Relaxed structures: Sc2Pt8P

Hydrostatic pressure was applied to Sc2Pt8P. The atoms and the lattice relaxed at each pressure.

Sc2Pt8P (P4/mmm), relaxed in N12 (VASP):
{"group": "P4/mmm", "cell": {"a": 3.941, "c": 10.905}, "sites": [["P", "1c", 0.5, 0.5, 0], ["Pt", "2e", 0, 0.5, 0.5], ["Pt", "2h", 0.5, 0.5, 0.3169], ["Pt", "4i", 0, 0.5, 0.131], ["Sc", "2g", 0, 0, 0.3175]]}

Sc2Pt8P (P4/mmm), at 1.5 GPa, relaxed in r2SCAN (VASP):
{"group": "P4/mmm", "cell": {"a": 3.951, "c": 10.97}, "sites": [["P", "1c", 0.5, 0.5, 0], ["Pt", "2e", 0, 0.5, 0.5], ["Pt", "2h", 0.5, 0.5, 0.3174], ["Pt", "4i", 0, 0.5, 0.1314], ["Sc", "2g", 0, 0, 0.3172]]}

Sc2Pt8P (P4/mmm), at 1.5 GPa, relaxed in PBEsol (VASP):
{"group": "P4/mmm", "cell": {"a": 3.927, "c": 10.876}, "sites": [["P", "1c", 0.5, 0.5, 0], ["Pt", "2e", 0, 0.5, 0.5], ["Pt", "2h", 0.5, 0.5, 0.3176], ["Pt", "4i", 0, 0.5, 0.1319], ["Sc", "2g", 0, 0, 0.3173]]}

Sc2Pt8P (P4/mmm), at 1.5 GPa, relaxed in N12 (VASP):
{"group": "P4/mmm", "cell": {"a": 3.932, "c": 10.884}, "sites": [["P", "1c", 0.5, 0.5, 0], ["Pt", "2e", 0, 0.5, 0.5], ["Pt", "2h", 0.5, 0.5, 0.317], ["Pt", "4i", 0, 0.5, 0.1311], ["Sc", "2g", 0, 0, 0.3173]]}

Sc2Pt8P (P4/mmm), at 3 GPa, relaxed in r2SCAN (VASP):
{"group": "P4/mmm", "cell": {"a": 3.942, "c": 10.946}, "sites": [["P", "1c", 0.5, 0.5, 0], ["Pt", "2e", 0, 0.5, 0.5], ["Pt", "2h", 0.5, 0.5, 0.3174], ["Pt", "4i", 0, 0.5, 0.1314], ["Sc", "2g", 0, 0, 0.3172]]}

Sc2Pt8P (P4/mmm), at 3 GPa, relaxed in PBEsol (VASP):
{"group": "P4/mmm", "cell": {"a": 3.919, "c": 10.853}, "sites": [["P", "1c", 0.5, 0.5, 0], ["Pt", "2e", 0, 0.5, 0.5], ["Pt", "2h", 0.5, 0.5, 0.3176], ["Pt", "4i", 0, 0.5, 0.1319], ["Sc", "2g", 0, 0, 0.3173]]}

Sc2Pt8P (P4/mmm), at 3 GPa, relaxed in N12 (VASP):
{"group": "P4/mmm", "cell": {"a": 3.923, "c": 10.86}, "sites": [["P", "1c", 0.5, 0.5, 0], ["Pt", "2e", 0, 0.5, 0.5], ["Pt", "2h", 0.5, 0.5, 0.317], ["Pt", "4i", 0, 0.5, 0.1311], ["Sc", "2g", 0, 0, 0.3174]]}

Sc2Pt8P (P4/mmm), at 4.5 GPa, relaxed in r2SCAN (VASP):
{"group": "P4/mmm", "cell": {"a": 3.934, "c": 10.922}, "sites": [["P", "1c", 0.5, 0.5, 0], ["Pt", "2e", 0, 0.5, 0.5], ["Pt", "2h", 0.5, 0.5, 0.3174], ["Pt", "4i", 0, 0.5, 0.1314], ["Sc", "2g", 0, 0, 0.3172]]}

Sc2Pt8P (P4/mmm), at 4.5 GPa, relaxed in PBEsol (VASP):
{"group": "P4/mmm", "cell": {"a": 3.912, "c": 10.83}, "sites": [["P", "1c", 0.5, 0.5, 0], ["Pt", "2e", 0, 0.5, 0.5], ["Pt", "2h", 0.5, 0.5, 0.3176], ["Pt", "4i", 0, 0.5, 0.1319], ["Sc", "2g", 0, 0, 0.3173]]}

Sc2Pt8P (P4/mmm), at 4.5 GPa, relaxed in N12 (VASP):
{"group": "P4/mmm", "cell": {"a": 3.915, "c": 10.837}, "sites": [["P", "1c", 0.5, 0.5, 0], ["Pt", "2e", 0, 0.5, 0.5], ["Pt", "2h", 0.5, 0.5, 0.317], ["Pt", "4i", 0, 0.5, 0.1312], ["Sc", "2g", 0, 0, 0.3174]]}
